Relaxed structures: Pnma PdSi(011) on Fm-3m ScSb(100)

3 cells of PdSi(011) on 7 of ScSb(100), with [1-11] along [01-3]; the film is strained by +3.6% and −1.4% in the plane and −1.0% along its normal. The learned potential PET-MAD placed the film on the substrate, for up to three pairs of terminations. DFT then relaxed up to 6 Å on each side of the interface, with the rest of the substrate held and the rest of the film rigid, and the same atoms of each slab alone.

The interface (48 Pd, 28 Sb, 28 Sc and 48 Si atoms), relaxed in r2SCAN+rVV10:
152
Lattice="4.152 8.3039 0 -12.4558 4.152 0 0 0 34.56" pbc="T T F"
Sb 0 0.005 6.602
Sb -8.304 4.157 6.602
Sb -4.152 4.157 6.602
Sb 0 4.157 6.602
Sb -8.304 8.309 6.602
Sb -4.152 8.309 6.602
Sb 0 8.309 6.602
Sc -6.231 2.085 6.9
Sc -2.079 2.085 6.9
Sc -10.382 6.237 6.9
Sc -6.231 6.237 6.9
Sc -2.079 6.237 6.9
Sc 2.073 6.237 6.9
Sc -6.231 10.389 6.9
Sc 0.001 0.003 9.637
Sc -8.303 4.155 9.637
Sc -4.151 4.155 9.637
Sc 0.001 4.155 9.637
Sc -8.303 8.307 9.637
Sc -4.151 8.307 9.637
Sc 0.001 8.307 9.637
Sb -6.228 2.079 9.728
Sb -2.076 2.079 9.728
Sb -10.38 6.231 9.728
Sb -6.228 6.231 9.728
Sb -2.076 6.231 9.728
Sb 2.076 6.231 9.728
Sb -6.228 10.383 9.728
Sb -0.003 4.182 12.508
Sb 0.002 0.016 12.565
Sc -6.226 2.126 12.558
Sc -2.08 2.08 12.611
Sb -8.333 4.164 12.639
Sc -10.38 6.243 12.65
Sc -6.244 6.242 12.604
Sc -2.098 6.259 12.623
Sb -8.318 8.317 12.601
Sb -0.009 8.323 12.623
Sc -6.253 10.376 12.596
Sb -4.141 4.176 12.72
Sc 2.083 6.261 12.652
Sb -4.159 8.332 12.665
Sc 0.019 4.091 15.31
Sb -6.218 2.12 15.383
Sc -8.27 12.403 15.448
Sb -6.105 6.28 15.532
Sc -8.312 8.291 15.525
Sb -6.122 10.369 15.524
Sb -2.116 2.009 15.573
Sc -8.29 4.273 15.605
Sb -2.12 6.104 15.556
Sc -0.055 8.241 15.563
Sb 2.059 6.229 15.653
Sb -10.421 6.254 15.658
Sc -4.039 8.303 15.703
Sc -4.156 4.105 15.919
Si -7.765 6.482 17.7
Si -2.05 8.115 17.656
Si -0.768 1.183 17.762
Si -6.238 3.305 17.761
Si -0.467 4.921 17.758
Si -7.458 10.307 17.772
Pd 2.84 7.09 18.256
Pd 0.868 2.939 18.364
Pd -2.667 5.711 18.435
Pd -4.691 1.572 18.55
Pd -6.165 8.377 18.461
Pd -8.26 4.253 18.554
Pd -8.958 8.437 18.645
Pd -2.012 3.013 18.666
Pd -11.2 4.288 18.657
Pd -5.637 5.637 18.721
Pd -0.064 7.13 18.75
Pd -3.449 9.784 18.828
Si -4.141 3.87 19.303
Si -4.072 7.493 19.316
Si 1.411 5.282 19.385
Si -9.63 6.121 19.444
Si 1.528 8.939 19.389
Si -5.591 10.752 19.382
Si -0.316 3.301 20.481
Si -1.769 6.56 20.531
Si 3.723 7.903 20.472
Si -7.307 5.176 20.589
Si -7.265 8.801 20.566
Si -1.705 10.225 20.6
Pd -7.973 2.886 21.319
Pd -2.382 4.243 21.313
Pd -11.372 5.608 21.267
Pd -5.807 7.02 21.306
Pd -0.26 8.41 21.332
Pd -9.339 9.749 21.291
Pd -5.258 4.178 21.547
Pd -3.175 8.33 21.548
Pd -1.769 1.362 21.623
Pd 0.263 5.536 21.604
Pd -8.722 6.905 21.64
Pd -6.701 11.055 21.592
Si -3.85 2.365 22.373
Si 1.643 3.703 22.37
Si -9.368 4.615 22.404
Si -3.771 6.031 22.366
Si 1.756 7.378 22.389
Si -5.25 9.272 22.373
Si 0.014 1.723 23.469
Si -7.048 3.577 23.464
Si -1.512 4.961 23.464
Si -6.906 7.259 23.469
Si -1.37 8.643 23.469
Si -8.432 10.497 23.464
Pd -2.076 2.665 24.221
Pd -11.068 4.032 24.244
Pd -5.532 5.416 24.244
Pd 0.004 6.8 24.244
Pd -8.996 8.201 24.221
Pd -3.46 9.585 24.221
Pd -4.998 2.595 24.525
Pd 0.538 3.979 24.525
Pd -8.4 5.377 24.528
Pd -2.864 6.761 24.528
Pd 2.672 8.145 24.528
Pd -6.382 9.515 24.525
Si -9.002 3.048 25.27
Si -3.466 4.432 25.27
Si 2.07 5.816 25.27
Si -10.503 6.288 25.268
Si -4.968 7.672 25.268
Si 0.568 9.056 25.268
Si -1.207 3.49 26.464
Si -12.194 4.412 26.478
Si -6.658 5.796 26.478
Si -1.122 7.18 26.478
Si -8.127 9.026 26.464
Si -2.591 10.41 26.464
Pd -1.87 1.183 27.039
Pd -5.183 3.979 27.03
Pd 0.353 5.363 27.03
Pd -8.79 6.719 27.039
Pd -3.254 8.103 27.039
Pd -6.567 10.899 27.03
Pd 0.862 2.594 27.332
Pd -8.151 3.96 27.303
Pd -2.615 5.344 27.303
Pd 2.921 6.728 27.303
Pd -6.058 8.13 27.332
Pd -0.522 9.514 27.332
Si -3.148 3.031 28.033
Si -10.252 4.86 28.044
Si -4.716 6.244 28.044
Si 0.819 7.628 28.044
Si -10.068 8.566 28.033
Si -4.532 9.95 28.033

The strained slab of Pnma PdSi(011) alone (48 Pd and 48 Si atoms), relaxed in r2SCAN+rVV10:
96
Lattice="4.152 8.3039 0 -12.4558 4.152 0 0 0 24" pbc="T T F"
Si -0.745 1.053 6.824
Si -6.128 3.354 6.805
Si -0.592 4.738 6.805
Si -7.665 6.589 6.824
Si -2.129 7.973 6.824
Si -7.512 10.274 6.805
Pd 0.766 2.884 7.608
Pd -8.195 4.27 7.632
Pd -2.659 5.654 7.632
Pd 2.877 7.038 7.633
Pd -6.154 8.42 7.608
Pd -0.618 9.804 7.608
Pd -2.054 2.904 7.855
Pd -11.178 4.279 7.858
Pd -5.642 5.663 7.858
Pd -0.106 7.047 7.858
Pd -8.973 8.44 7.854
Pd -3.438 9.824 7.855
Si -4.183 3.838 8.392
Si 1.353 5.222 8.392
Si -9.613 6.125 8.413
Si -4.077 7.51 8.413
Si 1.459 8.893 8.413
Si -5.567 10.758 8.392
Si -5.894 1.978 9.649
Si -0.358 3.362 9.649
Si -7.341 5.237 9.64
Si -1.805 6.621 9.64
Si 3.731 8.005 9.64
Si -7.278 8.898 9.649
Pd -7.97 2.929 10.384
Pd -2.434 4.313 10.384
Pd -11.376 5.696 10.383
Pd -5.84 7.08 10.383
Pd -0.304 8.464 10.383
Pd -9.354 9.849 10.384
Pd -1.819 1.444 10.67
Pd -5.301 4.223 10.654
Pd 0.235 5.607 10.654
Pd -8.739 6.98 10.67
Pd -3.203 8.364 10.67
Pd -6.685 11.143 10.654
Si -3.896 2.412 11.442
Si 1.64 3.796 11.442
Si -5.28 9.332 11.442
Si -9.354 4.695 11.456
Si -3.818 6.079 11.456
Si 1.718 7.463 11.456
Si -0.009 1.789 12.543
Si -7.071 3.644 12.538
Si -1.535 5.028 12.538
Si -6.929 7.325 12.543
Si -1.393 8.709 12.543
Si -8.455 10.564 12.538
Pd -2.099 2.731 13.294
Pd -11.091 4.098 13.318
Pd -5.555 5.482 13.318
Pd -0.019 6.866 13.318
Pd -9.019 8.267 13.294
Pd -3.483 9.651 13.294
Pd -5.021 2.662 13.599
Pd 0.515 4.046 13.599
Pd -8.423 5.443 13.602
Pd -2.887 6.827 13.602
Pd 2.649 8.211 13.602
Pd -6.405 9.582 13.599
Si -9.025 3.114 14.344
Si -3.489 4.498 14.344
Si 2.047 5.882 14.344
Si -10.526 6.354 14.342
Si -4.99 7.739 14.342
Si 0.545 9.123 14.342
Si -1.23 3.556 15.538
Si -8.15 9.092 15.538
Si -2.614 10.476 15.538
Si -12.217 4.478 15.552
Si -6.681 5.862 15.552
Si -1.145 7.246 15.552
Pd -1.893 1.25 16.113
Pd -5.206 4.045 16.104
Pd 0.33 5.429 16.104
Pd -8.813 6.786 16.113
Pd -3.277 8.17 16.113
Pd -6.59 10.965 16.104
Pd 0.839 2.66 16.406
Pd -8.174 4.026 16.377
Pd -2.638 5.41 16.377
Pd 2.898 6.794 16.377
Pd -6.081 8.196 16.406
Pd -0.545 9.58 16.406
Si -3.171 3.097 17.107
Si -10.275 4.926 17.118
Si -4.739 6.31 17.118
Si 0.797 7.694 17.118
Si -10.091 8.633 17.107
Si -4.555 10.017 17.107
